Relaxed structures: amorphous Ni54Ti27Hf19

A learned potential made each cell by melting and quenching, and DFT then relaxed it at 0 K.

A cell of the glass, with its volume free (19 Hf, 54 Ni and 27 Ti atoms), relaxed in r2SCAN:
100
Lattice="11.2274 0 0 0 11.2274 0 0 0 11.2274" pbc="T T T"
Ni 8.537 6.179 0.016
Hf 7.534 10.799 0.041
Ni 5.33 9.343 0.079
Ni 1.695 5.747 0.173
Ni 5.297 0.694 0.431
Ni 0.947 8.132 0.536
Ni 4.19 5.477 0.573
Ni 7.001 4.296 0.721
Ni 1.181 10.825 0.824
Ni 2.764 1.516 0.907
Ni 3.035 9.281 1.346
Ti 7.88 8.399 1.406
Ti 10.185 10.159 1.443
Ti 9.23 4.235 1.594
Ti 0.344 2.075 1.841
Ti 10.345 7.132 1.879
Ni 9.247 1.292 2.143
Ti 6.91 2.022 2.06
Ti 2.632 3.76 2.116
Ni 0.36 4.93 2.187
Ni 7.511 6.137 2.281
Ti 2.212 6.758 2.287
Hf 5.094 7.638 2.36
Ti 5.409 10.587 2.359
Ti 5.389 4.645 2.46
Ni 4.493 1.851 2.569
Ni 0.999 9.191 2.693
Ni 7.923 10.558 2.785
Hf 2.486 0.197 3.086
Ni 10.08 3.146 3.627
Ni 3.437 9.119 3.643
Ni 9.741 5.692 3.714
Ni 9.92 8.912 3.662
Ni 0.541 7.087 4.059
Ti 7.862 7.656 4.127
Hf 10.543 0.321 4.221
Ni 5.757 2.923 4.236
Ni 3.726 4.691 4.205
Ni 8.157 1.643 4.299
Ni 1.096 2.085 4.282
Hf 7.716 4.363 4.35
Ni 5.896 6.276 4.449
Ni 5.844 9.105 4.356
Ni 5.553 0.433 4.584
Hf 0.988 4.647 4.714
Hf 3.305 6.977 5.009
Ti 1.075 9.187 5.087
Hf 3.505 2.42 5.233
Ti 7.908 10.421 5.173
Ni 2.148 0.32 5.767
Ti 9.975 7.154 5.781
Ti 3.923 9.963 5.888
Ni 10.091 9.68 6.056
Ni 7.781 6.162 6.222
Hf 9.868 3.17 6.317
Hf 6.795 1.916 6.393
Ni 9.163 0.77 6.514
Ti 5.898 7.821 6.538
Hf 5.239 4.798 6.597
Ni 1.153 2.516 6.751
Ni 2.666 4.618 6.778
Ni 8.101 8.561 6.804
Ni 4.497 0.813 6.981
Ni 6.236 10.307 6.954
Ti 1.096 6.637 7.084
Ni 1.952 8.965 7.307
Hf 0.357 0.09 7.373
Ni 3.536 7.023 7.422
Ni 7.667 4.204 7.485
Ni 10.037 5.522 7.572
Ni 10.561 8.229 8.041
Ti 3.216 2.39 8.324
Hf 8.796 10.382 8.443
Ni 2.749 11.102 8.423
Ni 5.543 2.847 8.478
Ti 0.803 4.15 8.51
Ni 8.054 1.748 8.598
Ni 10.433 1.984 8.55
Ti 4.229 9.033 8.613
Ni 5.52 6.742 8.725
Hf 8.195 7 8.73
Ti 5.787 0.455 9.073
Ti 3.505 5.244 9.195
Ni 6.666 9.085 9.18
Ni 1.868 7.195 9.254
Hf 9.151 4.05 9.556
Ti 6.384 4.668 9.626
Hf 0.885 9.483 9.726
Hf 10.854 6.481 10.146
Hf 1.087 1.493 10.159
Ni 10.28 11.076 10.333
Ni 2.286 3.625 10.624
Ni 9.411 8.657 10.624
Ni 7.034 2.203 10.654
Ti 3.39 10.821 10.735
Ti 6.158 6.947 11.015
Ti 3.419 7.611 10.965
Ti 9.378 1.791 11.132
Hf 4.619 2.982 11.145
Ni 11.107 3.84 11.214

A cell of the glass, with its volume free (19 Hf, 54 Ni and 27 Ti atoms), relaxed in r2SCAN:
100
Lattice="11.2351 0 0 0 11.2351 0 0 0 11.2351" pbc="T T T"
Ni 10.586 5.7 0.01
Ni 3.634 10.345 0.046
Ni 6.165 10.315 0.118
Ti 3.335 2.899 0.296
Ti 7.598 1.131 0.422
Ti 4.973 5.501 0.389
Ni 3.585 7.74 0.504
Ti 6.674 7.83 0.461
Ti 8.004 5.23 0.584
Ti 10.723 1.058 0.689
Ni 5.8 2.981 0.671
Ni 0.914 7.012 1.319
Ti 4.993 0.71 1.464
Ni 2.329 0.849 1.494
Hf 1.58 9.467 1.544
Ti 10.571 3.816 1.633
Ni 8.298 3.024 1.671
Ni 1.664 4.656 1.655
Hf 9.524 7.612 1.939
Ti 4.928 9.157 2.005
Ni 10.214 10.234 1.955
Ni 7.719 10.565 2.044
Ni 4.042 4.285 2.184
Ni 5.378 6.733 2.434
Ni 6.494 4.445 2.482
Ni 0.969 2.458 2.68
Hf 2.895 6.746 2.833
Ni 6.569 1.977 2.928
Ni 9.033 5.107 2.948
Ti 9.068 1.172 3.078
Ni 3.51 10.627 3.06
Ni 7.038 8.568 3.171
Ti 0.183 5.825 3.52
Ni 0.157 8.43 3.509
Hf 3.656 2.082 3.577
Hf 0.782 0.133 3.736
Ti 7.203 6.404 3.942
Ni 2.201 4.239 3.977
Hf 6.275 10.955 4.253
Ni 2.308 8.876 4.422
Hf 4.749 4.835 4.544
Ni 9.387 7.265 4.525
Hf 9.276 9.805 4.451
Ti 10.739 2.871 4.636
Ti 7.722 3.659 4.588
Hf 4.874 8.186 4.909
Ni 9.927 4.933 5.198
Ni 8.1 1.439 5.281
Ni 1.691 1.909 5.295
Ni 5.62 1.98 5.286
Ni 2.542 6.533 5.4
Ti 3.41 10.897 5.381
Ni 10.41 0.752 5.754
Ni 7.318 8.386 5.757
Ni 0.513 9.857 5.805
Ti 0.275 7.421 5.942
Ni 3.541 3.209 6.12
Ti 1.416 4.524 6.162
Ni 6.14 6.023 6.221
Ni 7.934 10.65 6.608
Hf 8.478 6.102 6.811
Ni 9.659 8.693 6.822
Ti 5.585 10.343 7.145
Ni 4.282 1.233 7.152
Ni 0.352 2.634 7.155
Hf 5.964 3.515 7.246
Hf 2.896 8.594 7.165
Ti 1.33 0.412 7.314
Hf 9.152 2.908 7.442
Ni 10.729 5.204 7.365
Hf 3.859 5.567 7.46
Ni 5.503 7.821 7.539
Ni 7.118 1.414 7.753
Ti 9.842 10.949 7.991
Ni 1.621 6.468 8.104
Ni 0.585 9.257 8.125
Ti 2.733 2.796 8.538
Hf 7.742 8.656 8.499
Ni 3.276 10.721 8.607
Hf 10.582 7.19 8.965
Hf 6.49 6.033 9.247
Ni 0.052 1.634 9.301
Ti 0.116 4.077 9.266
Ni 8.897 5.098 9.261
Ni 7.259 10.907 9.255
Ni 4.012 6.945 9.483
Hf 5.054 1.08 9.646
Ni 4.693 4.046 9.669
Ti 4.963 9.106 9.681
Ni 9.096 1.057 9.857
Ti 7.265 3.171 9.905
Ti 1.974 8.671 10.016
Ni 11.083 10.529 10.18
Ti 1.925 0.548 10.369
Hf 2.113 5.643 10.631
Ni 8.698 7.308 10.649
Ni 9.617 3.217 10.725
Ni 10.894 8.424 11.113
Ti 8.813 9.868 11.086
Ni 1.021 2.922 11.179

A cell of the glass, with its volume free (19 Hf, 54 Ni and 27 Ti atoms), relaxed in r2SCAN:
100
Lattice="11.2197 0 0 0 11.2197 0 0 0 11.2197" pbc="T T T"
Hf 1.606 4.75 0.094
Ni 0.905 1.908 0.167
Hf 7.996 2.517 0.156
Ni 6.192 0.239 0.339
Ti 4.966 9.284 0.282
Hf 6.776 6.794 0.417
Hf 8.201 9.6 0.515
Ni 10.575 3.667 0.642
Ni 8.829 5.204 0.676
Ni 3.86 6.998 0.675
Ni 11.157 6.413 0.934
Ni 10.682 8.84 0.872
Hf 1.975 8.724 0.953
Ni 6.331 4.353 1.066
Hf 5.023 2.169 1.587
Ni 3.803 4.5 1.665
Ni 0.911 11.166 1.73
Ni 8.218 0.435 1.806
Ti 10.249 1.637 1.93
Ni 3.766 11.132 2.22
Hf 2.018 2.277 2.271
Ti 9.178 7.263 2.341
Ni 6.898 8.199 2.439
Ti 2.233 6.3 2.621
Ni 4.032 8.63 2.596
Ti 8.067 4.559 2.758
Ti 5.079 6.365 2.824
Ti 6.088 10.363 2.826
Ni 7.303 2.322 2.872
Hf 10.977 4.771 2.968
Ti 10.221 9.972 2.978
Ni 0.471 7.816 3.055
Ni 5.713 4.044 3.528
Ti 1.966 10.19 3.608
Ni 7.272 6.371 4.023
Ni 9.637 2.85 4.127
Ti 3.35 4.181 4.094
Ti 8.309 0.616 4.278
Ti 5.478 1.419 4.31
Ni 3.024 1.237 4.43
Ni 5.675 8.208 4.519
Ti 0.086 1.134 4.643
Ni 1.108 3.364 4.576
Ni 9.835 7.336 4.629
Ni 4.159 10.157 4.587
Ti 8.122 8.888 4.839
Ni 9.298 5.144 5.011
Ni 0.801 6.104 4.973
Hf 3.173 7.597 5.045
Ni 6.456 10.538 5.372
Hf 7.452 3.528 5.503
Ti 0.423 8.619 5.504
Ni 10.121 10.484 5.601
Ti 5.29 5.708 5.689
Ni 4.665 3.08 5.751
Ni 1.565 10.959 5.982
Ni 9.162 1.51 6.265
Ni 7.723 6.889 6.277
Ti 2.215 5.043 6.523
Hf 2.227 2.211 6.616
Ni 6.631 1.411 6.683
Hf 10.628 3.516 6.691
Hf 4.313 0.236 6.768
Ti 10.29 6.309 7.026
Ni 9.568 8.536 7.028
Hf 5.701 8.633 7.002
Ni 2.897 9.229 6.972
Ni 1.394 7.283 7.357
Ti 8.068 10.634 7.38
Ni 8.276 4.834 7.613
Ti 10.812 0.659 7.75
Ti 5.402 3.417 7.942
Ti 3.746 6.776 7.893
Ni 0.377 9.602 7.895
Ni 6.012 5.831 8.012
Ni 2.027 0.122 8.41
Ti 8.241 2.441 8.382
Ni 0.849 5.204 8.621
Ni 3.076 4.203 8.702
Hf 7.946 7.282 8.814
Ni 3.721 1.806 8.863
Ni 4.504 10.063 8.936
Ti 6.091 0.653 9.172
Ti 1.174 2.667 9.191
Ti 2.44 9.075 9.33
Ni 9.412 9.421 9.274
Ni 6.838 9.531 9.546
Ti 9.849 4.701 9.613
Hf 0.027 7.571 9.607
Ni 5.131 7.67 9.665
Ni 10.14 2.155 9.833
Ni 8.445 0.326 9.914
Ni 7.247 4.557 9.859
Ni 2.494 6.677 9.891
Ni 5.618 2.619 10.352
Hf 4.686 5.081 10.371
Hf 11.18 10.852 10.505
Hf 3.068 0.347 10.952
Ni 3.248 2.888 10.981
Ni 9.215 7.311 10.993

A cell of the glass, with its volume free (19 Hf, 54 Ni and 27 Ti atoms), relaxed in r2SCAN:
100
Lattice="11.2361 0 0 0 11.2361 0 0 0 11.2361" pbc="T T T"
Ni 0.14 3.212 0.02
Ni 0.013 9.289 0.038
Ni 4.343 9.651 0.067
Hf 4.954 6.352 0.169
Ti 0.134 0.59 0.589
Hf 6.697 3.887 0.603
Hf 2.302 4.555 0.829
Hf 2.273 7.943 0.751
Ni 7.732 6.629 0.869
Ni 1.99 10.411 1.126
Ni 2.246 1.806 1.242
Ti 10.271 7.418 1.409
Hf 9.067 10.223 1.43
Ni 5.056 2.067 1.692
Ni 9.191 3.32 1.684
Ni 11.184 5.209 1.846
Ni 4.94 8.301 1.881
Ni 4.481 4.43 2.023
Ni 6.454 10.362 1.993
Ti 4.029 11.035 2.195
Ti 7.568 1.466 2.332
Ti 0.3 2.939 2.525
Ni 0.26 9.332 2.538
Ni 6.109 6.056 2.625
Ti 7.632 8.084 2.838
Ni 1.142 7.159 2.923
Ni 9.924 1.051 2.958
Hf 8.6 5.355 3.055
Ti 3.698 6.705 3.198
Hf 1.299 0.306 3.411
Ni 2.048 4.833 3.384
Hf 3.278 2.54 3.521
Ni 2.609 9.109 3.546
Ni 9.852 7.92 3.785
Ni 5.681 0.846 3.855
Hf 6.259 3.435 3.99
Ni 9.58 3.264 4.148
Hf 5.454 9.203 4.146
Ni 7.731 10.616 4.103
Ti 11.221 5.568 4.34
Ti 10.067 10.395 4.43
Ni 4.277 4.788 4.511
Ni 3.62 11.174 4.746
Ni 0.792 3.02 4.822
Ti 6.482 6.354 4.987
Ni 2.081 6.751 5.138
Ti 8.281 1.612 5.176
Ni 10.721 1.255 5.623
Ni 9.263 6.301 5.611
Ni 1.452 10.501 5.673
Ni 4.573 2.186 5.82
Ni 7.843 4.347 5.848
Hf 0.24 8.291 5.888
Hf 8.195 8.592 5.883
Ti 2.267 4.432 6.034
Ti 3.438 8.93 6.028
Ni 4.266 6.552 6.107
Ti 2.262 1.563 6.203
Hf 6.002 11.109 6.373
Ti 10.187 3.918 6.502
Ni 5.771 8.396 6.631
Ni 8.977 10.838 6.657
Ti 5.258 4.364 6.843
Ni 0.28 6.005 6.869
Ni 6.782 2.35 6.986
Ni 7.318 6.481 7.252
Ni 3.327 11.055 7.344
Ti 0.166 11.122 7.541
Ni 0.673 2.591 7.565
Ti 2.457 6.762 7.733
Ni 1.878 9.206 7.805
Ti 9.058 1.63 7.93
Ni 3.12 3.782 8.236
Ti 9.493 6.5 8.213
Ti 7.724 4.328 8.426
Ti 5.245 6.935 8.484
Ni 7.404 8.681 8.473
Hf 4.661 1.7 8.576
Ni 7.097 0.088 8.694
Ti 0.768 4.738 8.899
Ti 4.874 9.873 8.886
Ni 10.008 3.519 9.066
Ti 0.393 7.968 9.326
Ni 5.339 4.555 9.358
Ni 11.034 1.313 9.481
Ni 6.907 2.472 9.508
Hf 9.41 10.233 9.505
Ni 3.285 8.106 9.602
Ni 3.039 5.571 9.819
Ni 7.269 6.39 9.768
Ti 2.029 10.469 9.843
Ti 1.951 2.27 9.874
Ni 9.258 7.814 10.422
Ni 3.611 0.7 10.898
Ni 4.19 3.156 10.914
Ni 0.601 6.152 10.856
Hf 8.927 1.757 10.968
Hf 9.451 5.068 10.987
Hf 6.866 8.786 10.969
Hf 6.15 0.569 11.081

A cell of the glass, with its volume free (19 Hf, 54 Ni and 27 Ti atoms), relaxed in r2SCAN:
100
Lattice="11.2334 0 0 0 11.2334 0 0 0 11.2334" pbc="T T T"
Hf 4.448 2.784 0.085
Ti 0.278 0.912 0.155
Ni 5.89 0.32 0.46
Ti 11.035 4.002 0.497
Hf 6.943 6.838 0.469
Hf 4.798 9.119 0.593
Ni 9.083 5.44 0.705
Hf 0.112 7.288 0.727
Ni 6.843 3.899 0.804
Hf 2.575 5.274 0.814
Ni 1.932 2.524 0.898
Hf 8.378 0.927 1.037
Ni 7.275 9.488 1.167
Hf 3.229 0.219 1.6
Ni 2.419 8.406 1.601
Ni 0.667 10.067 1.555
Ni 4.452 6.938 1.747
Ti 9.615 9.556 1.823
Ni 10.533 2.114 2.03
Ni 9.116 7.236 2.29
Ti 8.829 3.781 2.469
Ti 5.057 4.446 2.511
Ti 5.939 1.667 2.697
Ni 11.074 5.592 2.679
Ni 7.242 5.555 2.828
Ni 5.674 10.483 2.814
Ni 3.511 2.46 2.904
Ti 1.343 3.731 2.887
Ni 8.054 10.7 3.229
Ti 2.256 6.62 3.255
Ti 0.976 0.986 3.4
Hf 6.957 8.068 3.424
Ni 1.919 9.968 3.506
Ti 0.031 8.205 3.667
Ni 4.892 6.388 3.96
Hf 4.059 8.845 3.978
Ni 10.56 10.583 3.993
Ni 6.962 3.302 4.121
Ni 3.152 4.656 4.231
Ni 10.795 3.342 4.297
Hf 8.949 1.488 4.39
Ti 9.303 6.018 4.45
Ni 9.154 8.598 4.603
Hf 3.854 0.448 4.727
Ni 2.023 2.615 5.048
Ni 6.382 0.941 5.078
Ni 7.026 9.901 5.161
Ti 4.639 3.156 5.255
Ti 0.931 5.278 5.305
Ti 6.558 5.4 5.337
Ni 1.713 7.665 5.448
Ni 0.099 1.152 5.682
Ni 8.845 3.809 5.678
Ni 5.7 7.766 5.817
Hf 1.321 10.19 5.941
Ti 3.714 6.302 6.148
Ti 9.407 10.499 6.368
Ti 7.878 7.946 6.722
Ni 3.512 8.761 6.675
Ni 10.096 5.321 6.821
Hf 10.747 7.691 6.801
Hf 6.983 2.718 6.931
Ni 2.84 4.104 6.932
Ti 0.035 3.232 6.956
Ni 9.449 1.593 7.114
Hf 5.542 10.011 7.105
Ni 5.022 1.169 7.152
Ti 2.764 1.765 7.284
Ni 5.303 4.7 7.362
Ni 7.754 5.474 7.399
Ni 1.189 5.713 7.666
Ni 7.46 0.171 7.784
Ni 2.727 10.654 8.068
Ni 0.168 9.767 8.246
Ti 0.508 0.756 8.355
Ti 2.141 7.785 8.397
Ni 8.765 3.464 8.463
Hf 5.594 7.188 8.564
Ni 9.098 9.269 8.559
Ni 4.49 2.891 8.779
Ti 3.635 5.279 9.119
Ni 7.979 7.195 9.168
Ni 4.238 9.146 9.244
Ti 9.273 0.519 9.363
Hf 9.96 5.523 9.382
Ni 10.637 2.614 9.469
Hf 1.651 3.468 9.535
Ni 10.912 7.895 9.498
Ti 4.533 0.196 9.618
Ti 6.855 4.6 9.604
Ti 6.842 1.716 9.831
Ti 7.148 9.8 9.938
Ni 2.483 1.109 10.073
Ni 1.221 5.988 10.081
Hf 1.82 9.728 10.495
Ni 3.34 7.32 10.614
Ni 10.379 10.075 10.673
Ni 8.832 3.097 10.936
Ni 9.03 8.123 11.045
Ni 4.986 5.369 11.141

A cell of the glass, with its volume free (19 Hf, 54 Ni and 27 Ti atoms), relaxed in r2SCAN:
100
Lattice="11.2259 0 0 0 11.2259 0 0 0 11.2259" pbc="T T T"
Ni 1.549 1.372 0.08
Hf 0.951 6.94 0.064
Ni 3.636 0.039 0.497
Ni 5.908 0.839 0.469
Ni 2.811 5.035 0.456
Ti 9.785 4.207 0.731
Ni 11.219 10.317 0.732
Ti 3.638 2.552 0.881
Ni 2.735 8.88 1.051
Ni 6.772 9.021 1.086
Hf 8.278 11.06 1.126
Ti 9.692 8.472 1.192
Ti 4.313 7.13 1.314
Ni 5.729 5.181 1.483
Hf 10.761 1.584 1.56
Hf 6.938 2.9 1.872
Ni 10.762 6.249 2.206
Ti 4.822 9.936 2.183
Hf 1.22 4.118 2.321
Hf 8.102 6.05 2.331
Ni 2.178 6.62 2.261
Hf 1.897 10.997 2.394
Ni 0.719 8.522 2.554
Ni 4.354 1.275 2.706
Ti 3.963 4.429 2.947
Ni 6.493 0.302 2.977
Ni 9.834 3.818 2.995
Ni 5.94 7.49 2.992
Ni 10.256 10.376 2.956
Ni 3.074 8.778 3.517
Ti 7.519 9.384 3.542
Hf 8.8 1.206 3.891
Hf 9.962 7.949 4.147
Ni 0.3 0.912 4.244
Ni 3.79 6.597 4.192
Ti 2.703 2.161 4.318
Ti 1.369 6.612 4.433
Ti 8.116 4.017 4.535
Ti 5.817 5.369 4.514
Ti 5.874 2.086 4.606
Ni 7.695 6.794 4.715
Ni 10.286 5.469 4.762
Hf 4.011 10.923 4.857
Ti 0.111 3.187 5.016
Ni 2.358 4.49 5.032
Hf 0.938 9.799 5.222
Ni 9.463 10.342 5.252
Hf 5.352 8.316 5.427
Ni 6.634 10.907 5.4
Ni 4.521 3.625 5.72
Ni 2.779 8.194 5.916
Ni 7.921 8.734 6.028
Ni 7.935 1.742 6.123
Ni 0.014 7.486 6.33
Ni 1.656 0.926 6.363
Ni 9.437 3.654 6.539
Ti 8.934 6.203 6.705
Hf 10.32 0.864 6.835
Ni 4.096 1.387 6.791
Hf 3.931 5.878 6.94
Ti 6.881 3.823 6.955
Ni 6.532 6.592 6.952
Ti 2.554 3.156 7.221
Hf 0.564 5.205 7.183
Ni 8.019 10.871 7.372
Ti 3.061 10.381 7.584
Ni 5.428 10.56 7.628
Ni 6.254 1.536 7.772
Hf 9.751 9.001 7.777
Ni 0.109 2.862 7.886
Ni 4.216 8.32 7.877
Ni 0.629 10.332 8.104
Ni 4.763 3.525 8.184
Ti 6.813 8.718 8.182
Hf 1.659 7.848 8.326
Ni 8.583 1.879 8.528
Ni 10.606 6.638 8.836
Ti 1.489 1.203 8.936
Ni 6.686 5.039 8.89
Ni 8.206 6.899 8.985
Hf 9.245 4.314 9.082
Ni 2.502 5.39 9.077
Ni 5.512 6.992 9.218
Ti 4.272 1.055 9.426
Ti 7.148 0.055 9.603
Ti 6.468 2.784 9.93
Ni 3.106 3.104 9.866
Ti 10.102 11.215 9.947
Ni 10.579 2.262 10.119
Ni 10.847 8.783 10.068
Ni 8.307 9.162 10.213
Ti 0.98 3.928 10.326
Ni 3.358 7.328 10.261
Ti 4.771 5 10.397
Hf 4.866 9.396 10.378
Ti 1.865 10.035 10.384
Ni 9.517 6.471 11.019
Ni 8.421 2.026 11.07
Ti 6.96 7.086 11.084
Ni 7.588 4.625 11.157
